Relaxed structures from a DFT study of the reaction O-H* + O-Ru(EtCp)* → (O)2Ru* + EtCpH (later ligand exchange; following O-H* + Ru(EtCp)(dmpd) → O-Ru(EtCp)* + Hdmpd; the grafted Ru is bonded to one O and one OH of the surface; dmpd = 2,4-dimethylpentadienyl) on amorphous SiO2 with 4.1 OH per nm²

They can include metastable forms and reference structures, such as a clean host or a free molecule. Learned potentials proposed many of the starting structures, and made any amorphous part.

A slab (C7H20O60RuSi29), relaxed in r2SCAN+rVV10 with the first 34 atoms held:
117
Lattice="12.0481 0 0 -0.1842 12.0409 0 0 0 25" pbc="T T F"
H 6.495 8.504 6
H 1.397 2.37 6.221
H 5.891 4.253 6.189
H 11.44 11.547 6.235
O 0.269 11.591 6.618
O 0.771 2.226 6.933
O 8.161 3.645 7.092
H 10.633 4.226 7.212
Si 6.606 3.958 7.436
Si 6.571 8.685 7.449
Si 0.771 0.764 7.654
O 7.192 10.182 7.744
H 2.94 4.14 7.884
Si 9.444 3.98 8.027
O 5.941 2.668 8.148
O 7.549 7.546 8.092
O 5.076 8.57 8.086
O 2.237 0.405 8.21
O 6.488 5.182 8.481
O 9.145 0.083 8.704
O 11.695 0.874 8.784
O 9.067 5.368 8.81
O 3.884 10.753 8.875
O 9.703 2.679 8.951
Si 7.654 6.183 8.968
Si 7.948 10.878 9.001
Si 3.326 0.06 9.347
Si 10.2 1.178 9.301
Si 4.285 9.267 9.312
O 8.806 9.659 9.647
O 2.968 8.441 9.835
O 6.863 11.426 10.101
O 5.329 9.28 10.562
O 2.308 11.819 10.685
Si 3.017 4.297 9.33
O 3.005 5.891 9.465
O 4.469 1.167 9.662
Si 5.364 2.517 9.666
O 4.39 3.754 9.991
O 1.818 3.576 10.15
O 7.336 6.423 10.54
Si 2.841 7.022 10.577
O 6.532 2.624 10.802
O 10.364 1.096 10.901
Si 9.193 9.473 11.217
O 1.4 6.787 11.284
O 11.748 3.273 11.548
O 10.676 10.015 11.491
O 4.13 7.028 11.578
O 9.059 3.19 11.742
Si 1.315 3.311 11.67
O 9.009 7.965 11.726
Si 7.11 11.495 11.702
Si 10.466 2.37 11.902
Si 4.965 8.396 11.908
O 7.992 0.861 12.008
Si 7.636 2.433 11.973
Si 7.668 7.076 11.983
Si 2.015 0.284 12.142
O 8.17 10.359 12.106
O 1.971 1.918 12.224
O 0.332 11.803 12.369
O 6.409 7.997 12.483
O 1.709 4.574 12.632
O 5.864 11.372 12.729
Si 1.167 6.114 12.754
Si 11.437 10.577 12.797
O 3.982 9.258 12.855
H 4.713 4.653 13.162
O 7.937 6.054 13.185
O 0.249 9.328 13.337
O 2.764 11.619 13.27
O 10.708 1.847 13.405
O 11.707 6.125 13.352
O 7.174 2.74 13.495
O 1.955 7.175 13.715
O 10.382 11.218 13.881
Si 3.366 10.268 13.958
C 4.491 4.706 14.219
Si 1.151 8.446 14.364
Si 5.942 11.311 14.379
Si 10.324 0.695 14.459
H 8.037 10.552 14.492
H 3.93 2.586 14.726
H 4.89 6.863 14.724
O 8.756 0.906 14.799
Si 7.413 1.83 14.836
Si 8.155 6.401 14.795
Si 11.254 6.492 14.905
O 9.711 6.891 14.905
O 2.275 9.492 14.88
O 7.166 10.35 14.854
O 4.573 10.689 14.936
O 6.212 0.767 14.97
C 4.069 3.608 15.048
C 4.576 5.879 15.038
H 7.265 8.523 15.054
O 7.204 7.594 15.317
O 0.109 7.775 15.404
O 11.259 0.964 15.75
Ru 5.918 4.417 15.708
O 7.88 5.1 15.669
O 11.628 5.278 15.906
H 8.024 3.624 16.035
H 11.054 4.512 15.953
O 7.433 2.801 16.135
C 3.929 4.097 16.375
C 4.264 5.502 16.386
H 11.291 0.316 16.455
H 2.768 7.812 16.859
H 3.673 3.512 17.246
H 5.068 7.125 17.478
C 4.252 6.404 17.572
H 2.077 6.441 17.729
C 2.915 7.14 17.704
H 4.446 5.812 18.471
H 2.892 7.74 18.615

A slab (C7H20O60RuSi29), relaxed in r2SCAN+rVV10 with the first 34 atoms held:
117
Lattice="12.0481 0 0 -0.1842 12.0409 0 0 0 25" pbc="T T F"
H 6.495 8.504 6
H 1.397 2.37 6.221
H 5.891 4.253 6.189
H 11.44 11.547 6.235
O 0.269 11.591 6.618
O 0.771 2.226 6.933
O 8.161 3.645 7.092
H 10.633 4.226 7.212
Si 6.606 3.958 7.436
Si 6.571 8.685 7.449
Si 0.771 0.764 7.654
O 7.192 10.182 7.744
H 2.94 4.14 7.884
Si 9.444 3.98 8.027
O 5.941 2.668 8.148
O 7.549 7.546 8.092
O 5.076 8.57 8.086
O 2.237 0.405 8.21
O 6.488 5.182 8.481
O 9.145 0.083 8.704
O 11.695 0.874 8.784
O 9.067 5.368 8.81
O 3.884 10.753 8.875
O 9.703 2.679 8.951
Si 7.654 6.183 8.968
Si 7.948 10.878 9.001
Si 3.326 0.06 9.347
Si 10.2 1.178 9.301
Si 4.285 9.267 9.312
O 8.806 9.659 9.647
O 2.968 8.441 9.835
O 6.863 11.426 10.101
O 5.329 9.28 10.562
O 2.308 11.819 10.685
Si 3.021 4.295 9.329
O 3.015 5.89 9.459
O 4.469 1.167 9.662
Si 5.366 2.515 9.667
O 4.393 3.752 9.992
O 1.821 3.579 10.152
O 7.338 6.421 10.541
Si 2.845 7.019 10.571
O 6.534 2.619 10.803
O 10.361 1.093 10.901
Si 9.191 9.471 11.217
O 1.398 6.781 11.265
O 11.746 3.27 11.539
O 10.673 10.014 11.493
O 4.129 7.026 11.577
O 9.059 3.186 11.746
Si 1.312 3.307 11.667
O 9.01 7.963 11.726
Si 7.107 11.494 11.702
Si 10.465 2.367 11.904
Si 4.966 8.394 11.907
O 7.989 0.859 12.018
Si 7.635 2.431 11.979
Si 7.67 7.073 11.985
Si 2.012 0.279 12.143
O 8.164 10.355 12.105
O 1.966 1.914 12.226
O 0.33 11.796 12.371
O 6.409 7.992 12.482
O 1.699 4.573 12.634
Si 1.159 6.116 12.733
O 5.858 11.371 12.727
Si 11.426 10.579 12.802
O 3.983 9.253 12.856
H 4.639 4.625 13.206
O 7.944 6.056 13.19
O 11.7 6.125 13.334
O 2.76 11.612 13.271
O 10.72 1.841 13.401
O 0.23 9.326 13.352
O 7.17 2.745 13.498
O 1.947 7.172 13.7
O 10.365 11.223 13.876
Si 3.364 10.262 13.958
C 4.434 4.692 14.266
Si 1.142 8.437 14.363
Si 5.94 11.316 14.377
Si 10.328 0.702 14.465
H 8.039 10.567 14.491
H 4.852 6.855 14.735
O 8.763 0.927 14.815
Si 7.412 1.84 14.842
H 3.873 2.581 14.808
Si 8.145 6.401 14.804
Si 11.244 6.462 14.893
O 9.708 6.866 14.938
O 2.273 9.478 14.877
O 7.168 10.36 14.851
O 4.57 10.69 14.935
O 6.213 0.771 14.966
H 7.271 8.537 15.036
C 4.02 3.607 15.115
C 4.539 5.877 15.067
O 7.202 7.61 15.305
O 0.112 7.742 15.401
O 11.284 0.942 15.745
Ru 5.883 4.42 15.734
O 7.817 5.114 15.676
O 11.471 5.173 15.844
H 0.296 4.782 15.921
O 7.409 2.811 16.141
H 8.012 3.625 16.054
C 3.906 4.113 16.439
C 4.25 5.519 16.426
H 11.258 0.322 16.474
H 2.757 7.824 16.908
H 3.671 3.538 17.323
H 5.086 7.154 17.47
C 4.273 6.436 17.601
C 2.944 7.179 17.767
H 2.107 6.484 17.858
H 4.495 5.857 18.502
H 2.961 7.808 18.658

A slab (C7H20O60RuSi29), relaxed in r2SCAN+rVV10 with the first 34 atoms held:
117
Lattice="12.0481 0 0 -0.1842 12.0409 0 0 0 25" pbc="T T F"
H 6.495 8.504 6
H 1.397 2.37 6.221
H 5.891 4.253 6.189
H 11.44 11.547 6.236
O 0.269 11.59 6.618
O 0.771 2.226 6.933
O 8.161 3.645 7.092
H 10.634 4.226 7.212
Si 6.606 3.958 7.436
Si 6.571 8.685 7.449
Si 0.771 0.764 7.654
O 7.192 10.182 7.744
H 2.94 4.14 7.884
Si 9.444 3.98 8.027
O 5.941 2.668 8.148
O 7.549 7.546 8.092
O 5.076 8.57 8.086
O 2.237 0.405 8.21
O 6.488 5.182 8.481
O 9.145 0.083 8.704
O 11.695 0.874 8.784
O 9.067 5.368 8.81
O 3.884 10.753 8.875
O 9.703 2.679 8.951
Si 7.654 6.183 8.968
Si 7.948 10.878 9
Si 3.326 0.06 9.346
Si 10.2 1.178 9.301
Si 4.285 9.267 9.312
O 8.806 9.659 9.647
O 2.968 8.441 9.835
O 6.863 11.426 10.101
O 5.329 9.28 10.562
O 2.308 11.819 10.685
Si 3.015 4.292 9.327
O 3.008 5.888 9.462
O 4.471 1.165 9.661
Si 5.365 2.517 9.669
O 4.384 3.749 9.988
O 1.807 3.575 10.14
O 7.335 6.425 10.537
Si 2.844 7.02 10.57
O 6.528 2.633 10.807
O 10.357 1.095 10.901
Si 9.188 9.485 11.22
O 1.393 6.794 11.262
O 11.738 3.269 11.548
O 10.671 10.018 11.5
O 4.125 7.03 11.581
Si 1.306 3.304 11.658
O 9.008 7.973 11.73
Si 7.103 11.505 11.706
O 9.05 3.194 11.751
Si 10.452 2.368 11.904
Si 4.963 8.396 11.91
O 7.982 0.872 12.005
Si 7.62 2.443 11.994
Si 7.669 7.084 11.968
Si 2.008 0.283 12.138
O 8.16 10.364 12.107
O 1.964 1.916 12.219
O 0.323 11.807 12.355
O 6.408 7.985 12.489
O 1.698 4.575 12.615
Si 1.152 6.112 12.72
O 5.858 11.382 12.738
Si 11.434 10.585 12.803
O 3.989 9.256 12.865
O 7.967 6.052 13.165
O 11.686 6.122 13.311
O 0.249 9.332 13.34
O 2.74 11.603 13.27
O 10.698 1.846 13.406
O 7.163 2.759 13.51
O 1.936 7.158 13.703
O 10.398 11.224 13.898
Si 3.357 10.264 13.961
Si 1.141 8.438 14.36
Si 5.919 11.352 14.391
Si 10.299 0.7 14.464
H 5.038 4.088 14.594
H 3.284 4.302 14.608
H 3.968 2.683 14.709
H 8.009 10.659 14.691
O 8.721 0.847 14.766
Si 8.172 6.368 14.758
Si 7.429 1.872 14.874
Si 11.303 6.423 14.892
O 2.28 9.461 14.884
O 7.115 10.346 14.881
O 4.55 10.715 14.941
O 6.211 0.798 14.981
C 4.105 3.719 15.026
O 9.733 6.72 14.976
H 7.196 8.593 15.006
O 7.261 7.653 15.269
O 0.093 7.748 15.388
H 3.355 6.514 15.534
O 7.551 5.282 15.734
O 11.216 1.005 15.762
H 11.366 4.351 15.791
O 11.789 5.211 15.841
H 7.556 3.804 16.009
O 7.553 2.801 16.149
C 4.139 3.816 16.547
C 3.903 6.436 16.461
Ru 5.992 6.431 16.542
H 11.041 0.544 16.584
H 4.923 3.165 16.945
H 3.189 3.453 16.959
C 4.37 5.202 17.055
H 4.142 8.579 17.075
C 4.32 7.533 17.277
C 5.106 5.562 18.227
C 5.09 6.998 18.351
H 5.618 4.871 18.881
H 5.59 7.572 19.118

A slab (C7H20O60RuSi29), relaxed in r2SCAN+rVV10 with the first 34 atoms held:
117
Lattice="12.0481 0 0 -0.1842 12.0409 0 0 0 27.5" pbc="T T F"
H 6.495 8.504 6
H 1.397 2.37 6.221
H 5.891 4.253 6.189
H 11.44 11.547 6.236
O 0.269 11.59 6.618
O 0.771 2.226 6.933
O 8.161 3.645 7.092
H 10.634 4.226 7.212
Si 6.606 3.958 7.436
Si 6.571 8.685 7.449
Si 0.771 0.764 7.654
O 7.192 10.182 7.744
H 2.94 4.14 7.884
Si 9.444 3.98 8.027
O 5.941 2.668 8.148
O 7.549 7.546 8.092
O 5.076 8.57 8.086
O 2.237 0.405 8.21
O 6.488 5.182 8.481
O 9.145 0.083 8.704
O 11.695 0.874 8.784
O 9.067 5.368 8.81
O 3.884 10.753 8.875
O 9.703 2.679 8.951
Si 7.654 6.183 8.968
Si 7.948 10.878 9
Si 3.326 0.06 9.346
Si 10.2 1.178 9.301
Si 4.285 9.267 9.312
O 8.806 9.659 9.647
O 2.968 8.441 9.835
O 6.863 11.426 10.101
O 5.329 9.28 10.562
O 2.308 11.819 10.685
Si 3.015 4.292 9.327
O 3.008 5.888 9.462
O 4.471 1.165 9.661
Si 5.365 2.517 9.669
O 4.384 3.749 9.987
O 1.807 3.574 10.14
O 7.334 6.425 10.537
Si 2.844 7.02 10.57
O 6.528 2.632 10.807
O 10.357 1.094 10.901
Si 9.188 9.485 11.22
O 1.392 6.792 11.26
O 11.738 3.269 11.547
O 10.671 10.018 11.5
O 4.125 7.029 11.58
Si 1.306 3.303 11.658
O 9.008 7.974 11.73
Si 7.103 11.505 11.706
O 9.049 3.194 11.751
Si 10.452 2.368 11.904
Si 4.963 8.396 11.91
O 7.981 0.872 12.007
Si 7.62 2.443 11.994
Si 7.669 7.085 11.968
Si 2.007 0.283 12.138
O 8.16 10.364 12.106
O 1.964 1.916 12.219
O 0.322 11.807 12.355
O 6.408 7.985 12.489
O 1.697 4.575 12.615
Si 1.151 6.112 12.718
O 5.857 11.381 12.738
Si 11.434 10.586 12.803
O 3.989 9.256 12.864
O 7.967 6.052 13.165
O 11.686 6.119 13.311
O 0.248 9.332 13.341
O 2.739 11.602 13.27
O 10.698 1.847 13.406
O 7.163 2.76 13.511
O 1.934 7.157 13.704
O 10.397 11.224 13.897
Si 3.356 10.264 13.962
Si 1.14 8.437 14.359
Si 5.919 11.351 14.39
Si 10.299 0.701 14.464
H 5.022 4.081 14.59
H 3.267 4.285 14.619
H 3.961 2.671 14.72
H 8.009 10.658 14.69
O 8.722 0.85 14.77
Si 8.17 6.367 14.758
Si 7.427 1.873 14.875
Si 11.303 6.421 14.892
O 2.278 9.461 14.885
O 7.116 10.346 14.88
O 4.549 10.715 14.941
O 6.211 0.797 14.979
C 4.095 3.708 15.032
O 9.733 6.713 14.979
H 7.198 8.592 15.005
O 7.262 7.653 15.269
O 0.092 7.747 15.387
H 3.349 6.502 15.53
O 7.544 5.28 15.731
O 11.221 1.004 15.76
H 11.371 4.349 15.794
O 11.795 5.209 15.839
H 7.549 3.805 16.008
O 7.546 2.802 16.15
C 3.898 6.429 16.457
Ru 5.987 6.431 16.538
H 11.063 0.527 16.576
C 4.141 3.81 16.553
H 4.93 3.164 16.947
H 3.195 3.445 16.973
C 4.369 5.199 17.055
H 4.13 8.576 17.061
C 4.312 7.532 17.267
C 5.103 5.567 18.226
C 5.084 7.004 18.344
H 5.619 4.882 18.882
H 5.581 7.584 19.107

A slab (H10O60RuSi29), relaxed in r2SCAN+rVV10 with the first 34 atoms held:
100
Lattice="12.0481 0 0 -0.1842 12.0409 0 0 0 27.5" pbc="T T F"
H 6.495 8.504 6
H 1.397 2.37 6.221
H 5.891 4.253 6.189
H 11.44 11.547 6.236
O 0.269 11.59 6.618
O 0.771 2.226 6.933
O 8.161 3.645 7.092
H 10.634 4.226 7.212
Si 6.606 3.958 7.436
Si 6.571 8.685 7.449
Si 0.771 0.764 7.654
O 7.192 10.182 7.744
H 2.94 4.14 7.884
Si 9.444 3.98 8.027
O 5.941 2.668 8.148
O 7.549 7.546 8.092
O 5.076 8.57 8.086
O 2.237 0.405 8.21
O 6.488 5.182 8.481
O 9.145 0.083 8.704
O 11.695 0.874 8.784
O 9.067 5.368 8.81
O 3.884 10.753 8.875
O 9.703 2.679 8.951
Si 7.654 6.183 8.968
Si 7.948 10.878 9
Si 3.326 0.06 9.346
Si 10.2 1.178 9.301
Si 4.285 9.267 9.312
O 8.806 9.659 9.647
O 2.968 8.441 9.835
O 6.863 11.426 10.101
O 5.329 9.28 10.562
O 2.308 11.819 10.685
Si 3.006 4.29 9.333
O 3.008 5.887 9.455
O 4.472 1.16 9.656
Si 5.359 2.511 9.663
O 4.38 3.742 9.992
O 1.797 3.588 10.157
O 7.298 6.451 10.526
Si 2.85 7.016 10.569
O 6.533 2.595 10.796
O 10.355 1.109 10.903
Si 9.227 9.474 11.207
O 1.415 6.782 11.287
O 10.705 10 11.507
O 11.73 3.283 11.593
O 4.144 7.018 11.564
Si 1.303 3.313 11.683
O 9.011 7.959 11.703
Si 7.11 11.451 11.707
O 9.025 3.16 11.801
Si 10.454 2.359 11.945
Si 7.637 7.134 11.942
Si 4.941 8.406 11.904
O 7.977 0.818 12.048
Si 7.614 2.378 11.98
O 8.195 10.337 12.098
Si 2.03 0.279 12.154
O 1.952 1.912 12.216
O 0.368 11.755 12.421
O 6.386 8.011 12.509
O 1.74 4.574 12.639
O 5.889 11.257 12.743
Si 1.223 6.123 12.767
O 3.924 9.259 12.809
Si 11.43 10.564 12.845
O 7.923 6.083 13.13
O 2.827 11.654 13.267
O 10.705 1.796 13.421
O 11.783 6.136 13.407
O 0.197 9.285 13.404
O 7.052 2.612 13.501
O 2.017 7.201 13.706
Si 3.387 10.283 13.946
O 10.343 11.22 13.881
Si 1.202 8.46 14.384
H 8.06 10.203 14.441
Si 6.018 11.134 14.395
Si 10.315 0.681 14.522
Ru 7.025 4.388 14.568
Si 8.657 6.078 14.614
O 9.048 4.544 14.82
O 9.835 7.15 14.794
O 7.19 10.119 14.845
Si 11.352 6.553 14.948
O 2.284 9.54 14.871
O 4.618 10.562 14.931
O 6.29 0.564 15.014
O 8.792 1.019 14.956
Si 7.346 1.767 14.979
O 0.264 7.747 15.493
H 6.781 7.026 15.596
O 7.383 6.279 15.68
O 11.314 0.718 15.786
H 10.695 4.676 15.83
O 6.982 2.945 15.972
O 11.428 5.303 15.955
H 11.268 1.45 16.404

A slab (H10O60RuSi29, net moment 2 μB), relaxed in r2SCAN+rVV10 with the first 34 atoms held:
100
Lattice="12.0481 0 0 -0.1842 12.0409 0 0 0 27.5" pbc="T T F"
H 6.495 8.504 6
H 1.397 2.37 6.221
H 5.891 4.253 6.189
H 11.44 11.547 6.236
O 0.269 11.59 6.618
O 0.771 2.226 6.933
O 8.161 3.645 7.092
H 10.634 4.226 7.212
Si 6.606 3.958 7.436
Si 6.571 8.685 7.449
Si 0.771 0.764 7.654
O 7.192 10.182 7.744
H 2.94 4.14 7.884
Si 9.444 3.98 8.027
O 5.941 2.668 8.148
O 7.549 7.546 8.092
O 5.076 8.57 8.086
O 2.237 0.405 8.21
O 6.488 5.182 8.481
O 9.145 0.083 8.704
O 11.695 0.874 8.784
O 9.067 5.368 8.81
O 3.884 10.753 8.875
O 9.703 2.679 8.951
Si 7.654 6.183 8.968
Si 7.948 10.878 9
Si 3.326 0.06 9.346
Si 10.2 1.178 9.301
Si 4.285 9.267 9.312
O 8.806 9.659 9.647
O 2.968 8.441 9.835
O 6.863 11.426 10.101
O 5.329 9.28 10.562
O 2.308 11.819 10.685
Si 3.006 4.299 9.333
O 3.016 5.895 9.458
O 4.47 1.16 9.654
Si 5.351 2.511 9.652
O 4.378 3.742 9.992
O 1.794 3.609 10.16
O 7.311 6.438 10.533
Si 2.848 7.02 10.575
O 6.548 2.591 10.754
O 10.358 1.124 10.903
Si 9.219 9.471 11.212
O 1.413 6.788 11.29
O 10.688 10.023 11.512
O 11.726 3.307 11.58
O 4.141 7.024 11.572
Si 1.299 3.336 11.686
O 9.016 7.954 11.712
Si 7.109 11.454 11.707
O 9.018 3.168 11.804
Si 7.613 2.373 11.941
Si 10.458 2.378 11.939
Si 4.952 8.403 11.908
O 7.994 0.819 12.031
Si 7.655 7.11 11.955
Si 2.027 0.296 12.148
O 8.174 10.323 12.101
O 1.95 1.93 12.208
O 0.36 11.785 12.413
O 6.394 7.983 12.512
O 1.726 4.593 12.649
Si 1.216 6.147 12.78
O 3.955 9.274 12.819
Si 11.421 10.594 12.843
O 5.892 11.297 12.752
O 7.95 6.048 13.143
O 2.83 11.671 13.255
O 10.722 1.822 13.414
O 6.969 2.615 13.429
O 11.782 6.179 13.427
O 0.204 9.324 13.391
O 2.017 7.235 13.703
Si 3.396 10.306 13.94
O 10.334 11.255 13.879
Si 1.204 8.499 14.377
H 8.054 10.231 14.434
Si 6.011 11.175 14.404
Si 10.298 0.719 14.512
Ru 6.961 4.428 14.482
Si 8.722 6.052 14.647
O 9.837 7.203 14.811
O 8.76 1.077 14.897
Si 7.314 1.807 14.904
O 9.241 4.583 14.863
O 2.291 9.573 14.863
O 7.193 10.177 14.861
O 4.615 10.599 14.937
O 6.263 0.611 15.027
Si 11.36 6.607 14.975
O 0.266 7.818 15.497
O 7.39 6.271 15.648
H 6.835 7.055 15.565
O 11.251 0.758 15.808
H 10.764 4.747 15.831
O 6.977 3.042 15.861
O 11.491 5.383 16.005
H 11.219 1.519 16.391

A slab (H10O60RuSi29), relaxed in r2SCAN+rVV10 with the first 34 atoms held:
100
Lattice="12.0481 0 0 -0.1842 12.0409 0 0 0 27.5" pbc="T T F"
H 6.495 8.504 6
H 1.397 2.37 6.221
H 5.891 4.253 6.189
H 11.44 11.547 6.236
O 0.269 11.59 6.618
O 0.771 2.226 6.933
O 8.161 3.645 7.092
H 10.634 4.226 7.212
Si 6.606 3.958 7.436
Si 6.571 8.685 7.449
Si 0.771 0.764 7.654
O 7.192 10.182 7.744
H 2.94 4.14 7.884
Si 9.444 3.98 8.027
O 5.941 2.668 8.148
O 7.549 7.546 8.092
O 5.076 8.57 8.086
O 2.237 0.405 8.21
O 6.488 5.182 8.481
O 9.145 0.083 8.704
O 11.695 0.874 8.784
O 9.067 5.368 8.81
O 3.884 10.753 8.875
O 9.703 2.679 8.951
Si 7.654 6.183 8.968
Si 7.948 10.878 9
Si 3.326 0.06 9.346
Si 10.2 1.178 9.301
Si 4.285 9.267 9.312
O 8.806 9.659 9.647
O 2.968 8.441 9.835
O 6.863 11.426 10.101
O 5.329 9.28 10.562
O 2.308 11.819 10.685
Si 3.008 4.29 9.334
O 3.012 5.887 9.458
O 4.473 1.16 9.655
Si 5.359 2.509 9.662
O 4.381 3.74 9.993
O 1.797 3.591 10.159
O 7.302 6.449 10.527
Si 2.852 7.017 10.57
O 6.535 2.591 10.793
O 10.359 1.11 10.903
Si 9.227 9.472 11.207
O 1.416 6.782 11.286
O 10.705 10.001 11.506
O 11.73 3.285 11.595
O 4.144 7.021 11.568
Si 1.303 3.314 11.684
O 9.016 7.957 11.705
Si 7.11 11.451 11.707
O 9.025 3.159 11.802
Si 10.456 2.358 11.946
Si 7.637 7.138 11.942
Si 4.944 8.408 11.908
O 7.988 0.814 12.041
Si 7.617 2.371 11.975
O 8.191 10.331 12.099
Si 2.031 0.279 12.154
O 1.951 1.913 12.217
O 0.37 11.754 12.419
O 6.392 8.019 12.501
O 1.737 4.575 12.642
O 5.889 11.271 12.744
Si 1.222 6.125 12.766
O 3.927 9.265 12.81
Si 11.431 10.564 12.844
O 7.924 6.087 13.132
O 2.827 11.656 13.268
O 10.706 1.794 13.421
O 11.78 6.14 13.406
O 0.195 9.284 13.407
O 7.045 2.602 13.493
O 2.015 7.202 13.706
Si 3.392 10.287 13.949
O 10.343 11.219 13.878
H 8.022 10.156 14.318
Si 1.205 8.463 14.384
Si 6.018 11.151 14.398
Si 10.309 0.676 14.52
Ru 7.046 4.385 14.545
Si 8.667 6.061 14.603
O 9.075 4.526 14.79
O 9.837 7.137 14.822
O 7.218 10.177 14.846
O 2.285 9.544 14.871
O 4.618 10.578 14.934
O 6.273 0.583 15.023
O 8.788 1.022 14.951
Si 7.345 1.771 14.977
Si 11.361 6.551 14.951
O 0.268 7.748 15.497
O 7.325 6.295 15.589
O 11.306 0.715 15.787
H 10.737 4.648 15.789
O 7.003 2.958 15.97
O 11.447 5.294 15.953
H 11.263 1.455 16.395
H 7.437 6.245 16.544

A slab (H10O60RuSi29, net moment 2 μB), relaxed in r2SCAN+rVV10 with the first 34 atoms held:
100
Lattice="12.0481 0 0 -0.1842 12.0409 0 0 0 27.5" pbc="T T F"
H 6.495 8.504 6
H 1.397 2.37 6.221
H 5.891 4.253 6.189
H 11.44 11.547 6.236
O 0.269 11.59 6.618
O 0.771 2.226 6.933
O 8.161 3.645 7.092
H 10.634 4.226 7.212
Si 6.606 3.958 7.436
Si 6.571 8.685 7.449
Si 0.771 0.764 7.654
O 7.192 10.182 7.744
H 2.94 4.14 7.884
Si 9.444 3.98 8.027
O 5.941 2.668 8.148
O 7.549 7.546 8.092
O 5.076 8.57 8.086
O 2.237 0.405 8.21
O 6.488 5.182 8.481
O 9.145 0.083 8.704
O 11.695 0.874 8.784
O 9.067 5.368 8.81
O 3.884 10.753 8.875
O 9.703 2.679 8.951
Si 7.654 6.183 8.968
Si 7.948 10.878 9
Si 3.326 0.06 9.346
Si 10.2 1.178 9.301
Si 4.285 9.267 9.312
O 8.806 9.659 9.647
O 2.968 8.441 9.835
O 6.863 11.426 10.101
O 5.329 9.28 10.562
O 2.308 11.819 10.685
Si 3.007 4.299 9.334
O 3.019 5.895 9.46
O 4.471 1.159 9.654
Si 5.351 2.51 9.652
O 4.378 3.741 9.993
O 1.794 3.61 10.161
O 7.316 6.436 10.534
Si 2.85 7.021 10.576
O 6.55 2.588 10.75
O 10.361 1.125 10.903
Si 9.22 9.47 11.211
O 1.414 6.788 11.29
O 10.688 10.023 11.511
O 11.726 3.308 11.584
O 4.142 7.026 11.574
Si 1.299 3.337 11.687
O 9.021 7.953 11.714
Si 7.109 11.453 11.707
O 9.018 3.167 11.805
Si 7.615 2.368 11.937
Si 10.459 2.378 11.941
Si 4.954 8.405 11.911
O 8 0.816 12.027
Si 7.655 7.115 11.955
Si 2.028 0.296 12.148
O 8.172 10.319 12.102
O 1.95 1.93 12.208
O 0.362 11.783 12.413
O 6.399 7.991 12.504
O 1.726 4.593 12.651
Si 1.218 6.148 12.779
O 3.957 9.278 12.819
Si 11.422 10.594 12.842
O 5.891 11.305 12.752
O 7.952 6.049 13.143
O 2.831 11.673 13.256
O 10.723 1.818 13.415
O 6.962 2.607 13.421
O 11.783 6.18 13.428
O 0.202 9.322 13.393
O 2.017 7.236 13.704
Si 3.401 10.309 13.942
O 10.333 11.252 13.876
H 8.02 10.182 14.332
Si 1.207 8.501 14.377
Si 6.012 11.189 14.406
Si 10.291 0.713 14.509
Ru 6.97 4.424 14.463
Si 8.736 6.035 14.631
O 9.275 4.569 14.838
O 9.841 7.189 14.833
O 8.756 1.081 14.893
Si 7.311 1.809 14.9
O 2.292 9.577 14.863
O 7.222 10.237 14.867
O 4.616 10.611 14.939
O 6.245 0.628 15.03
Si 11.37 6.604 14.977
O 0.27 7.819 15.5
O 7.344 6.296 15.556
O 11.241 0.754 15.81
H 10.8 4.73 15.804
O 6.989 3.05 15.857
O 11.509 5.377 16.006
H 11.213 1.523 16.381
H 7.418 6.209 16.512

A slab (H10O60RuSi29), relaxed in r2SCAN+rVV10 with the first 34 atoms held:
100
Lattice="12.0481 0 0 -0.1842 12.0409 0 0 0 27.5" pbc="T T F"
H 6.495 8.504 6
H 1.397 2.37 6.221
H 5.891 4.253 6.189
H 11.44 11.547 6.236
O 0.269 11.59 6.618
O 0.771 2.226 6.933
O 8.161 3.645 7.092
H 10.634 4.226 7.212
Si 6.606 3.958 7.436
Si 6.571 8.685 7.449
Si 0.771 0.764 7.654
O 7.192 10.182 7.744
H 2.94 4.14 7.884
Si 9.444 3.98 8.027
O 5.941 2.668 8.148
O 7.549 7.546 8.092
O 5.076 8.57 8.086
O 2.237 0.405 8.21
O 6.488 5.182 8.481
O 9.145 0.083 8.704
O 11.695 0.874 8.784
O 9.067 5.368 8.81
O 3.884 10.753 8.875
O 9.703 2.679 8.951
Si 7.654 6.183 8.968
Si 7.948 10.878 9
Si 3.326 0.06 9.346
Si 10.2 1.178 9.301
Si 4.285 9.267 9.312
O 8.806 9.659 9.647
O 2.968 8.441 9.835
O 6.863 11.426 10.101
O 5.329 9.28 10.562
O 2.308 11.819 10.685
Si 3.025 4.292 9.326
O 3.038 5.888 9.46
O 4.472 1.161 9.658
Si 5.365 2.509 9.662
O 4.39 3.743 9.992
O 1.813 3.574 10.129
O 7.342 6.386 10.549
Si 2.854 7.018 10.568
O 6.55 2.614 10.769
O 10.355 1.097 10.903
O 1.398 6.77 11.244
Si 9.209 9.498 11.199
O 11.75 3.275 11.539
O 10.677 10.036 11.509
O 4.127 7.041 11.587
O 9.055 3.186 11.74
Si 1.32 3.3 11.651
O 9.03 7.973 11.666
Si 7.094 11.486 11.728
Si 10.465 2.373 11.905
Si 7.694 7.092 11.948
Si 4.97 8.404 11.923
O 7.963 0.862 12.044
Si 7.622 2.439 11.969
Si 1.996 0.275 12.136
O 8.157 10.329 12.106
O 1.963 1.909 12.209
O 0.312 11.806 12.369
O 6.425 7.967 12.48
O 1.746 4.564 12.603
Si 1.177 6.094 12.708
Si 11.394 10.617 12.84
O 5.869 11.337 12.776
O 4.018 9.252 12.906
O 8.112 6.172 13.215
O 11.717 6.04 13.321
O 2.721 11.582 13.254
O 10.715 1.87 13.409
O 7.111 2.837 13.45
O 0.15 9.346 13.429
O 1.915 7.184 13.673
H 8.65 9.05 13.821
O 10.322 11.286 13.872
Si 3.338 10.265 13.98
Si 1.098 8.425 14.374
Si 5.897 11.389 14.444
Si 10.257 0.751 14.48
O 8.897 8.471 14.562
Si 8.524 6.803 14.658
O 8.719 1.072 14.836
Si 7.364 1.969 14.822
O 6.162 0.89 14.918
Si 11.474 6.217 14.949
O 2.245 9.453 14.878
O 7.105 10.523 15.035
O 4.486 10.792 14.968
O 9.88 6.133 15.199
O 0.085 7.655 15.396
O 7.317 6.882 15.727
O 11.217 0.99 15.764
H 11.905 4.172 15.781
O 0.186 5.075 15.794
Ru 7.349 8.824 15.872
O 7.423 2.981 16.073
H 6.907 3.79 16.051
H 11.073 0.468 16.555
